Relaxed point defects in Co28Al (I-43m)

Each is one defect in a periodic cell, named by the atoms that it adds and removes. Nearby atoms may have rearranged, and its site needn't be the most stable one. Unless it was free, the lattice is the bulk crystal's, which may come from another functional.

One interstitial P atom (Al3Co84P, net moment 150.6 μB), relaxed in r2SCAN with the lattice free:
88
Lattice="0 0 -8.6097 -13.0127 4.3241 -4.3049 -26.0253 17.2963 -17.2194" pbc="T T T"
Co -33.868 19.742 -26.634
P -39.031 21.616 -25.84
Co -28.479 18.077 -25.052
Co -35.367 19.706 -25.019
Co -30.711 18.519 -24.629
Co -33.056 18.884 -24.236
Co -25.189 16.481 -23.431
Co -23.255 14.586 -23.12
Co -31.616 16.937 -22.752
Co -29.201 17.637 -22.766
Co -27.502 15.864 -21.868
Co -33.481 18.513 -21.884
Al -39.031 21.616 -21.536
Co -24.535 15.864 -21.203
Co -24.096 13.685 -20.703
Co -26.374 14.162 -20.319
Co -29.201 16.947 -20.305
Co -31.616 17.648 -20.319
Co -26.848 16.481 -19.64
Co -20.892 12.178 -19.105
Co -22.455 13.746 -19.078
Co -24.388 15.67 -18.801
Co -24.79 13.318 -18.43
Co -30.01 18.508 -18.431
Co -16.67 11.058 -18.052
Co -26.806 14.844 -18.016
Co -28.479 16.508 -18.019
Co -32.233 18.082 -18.011
Co -22.913 11.738 -17.586
Co -20.469 11.748 -16.882
Co -22.913 14.199 -16.876
Co -19.804 9.434 -16.451
Co -14.928 7.928 -16.398
Co -18.169 11.094 -16.437
Co -25.231 14.844 -16.446
Co -12.65 7.451 -16.014
Co -24.79 12.619 -16.032
Co -30.01 16.076 -16.03
Co -27.649 15.67 -15.661
Co -15.77 10.262 -15.646
Co -22.455 12.19 -15.383
Co -20.892 13.759 -15.356
Co -16.57 7.866 -14.773
Co -18.132 9.435 -14.801
Co -14.636 5.942 -14.496
Co -20.043 11.376 -14.53
Co -14.234 8.295 -14.125
Co -17.698 11.742 -14.137
Co -25.663 14.162 -14.143
Co -24.096 12.252 -13.759
Co -12.219 6.768 -13.711
Co -22.354 10.555 -13.747
Co -16.111 9.875 -13.281
Al -21.649 12.968 -12.926
Co -16.111 7.414 -12.571
Co -18.556 9.864 -12.577
Co -13.793 6.768 -12.141
Co -20.855 10.519 -12.132
Co -19.22 12.178 -12.146
Co -9.015 5.536 -11.726
Co -14.234 8.993 -11.727
Co -11.376 5.942 -11.356
Co -5.969 2.728 -11.322
Co -23.255 11.351 -11.341
Co -18.132 7.854 -11.051
Co -16.57 9.422 -11.078
Co -13.835 5.132 -10.517
Co -15.77 7.026 -10.205
Co -18.981 10.236 -10.225
Co -9.823 3.975 -9.851
Co -7.408 4.676 -9.837
Co -13.361 7.451 -9.838
Co -21.326 9.871 -9.832
Co -14.928 9.36 -9.454
Co -5.543 3.1 -8.97
Co -11.523 5.748 -8.954
Al -17.375 8.644 -8.621
Co -14.489 5.748 -8.288
Co -7.408 3.964 -7.405
Co -9.823 4.665 -7.391
Co -12.176 5.132 -6.725
Co -9.015 3.104 -5.516
Co -5.157 1.87 -5.11
Co -6.791 3.53 -5.096
Co -10.545 5.104 -5.104
Co -3.658 1.907 -3.495
Co -10.545 3.536 -3.528
Co -8.314 3.093 -3.105
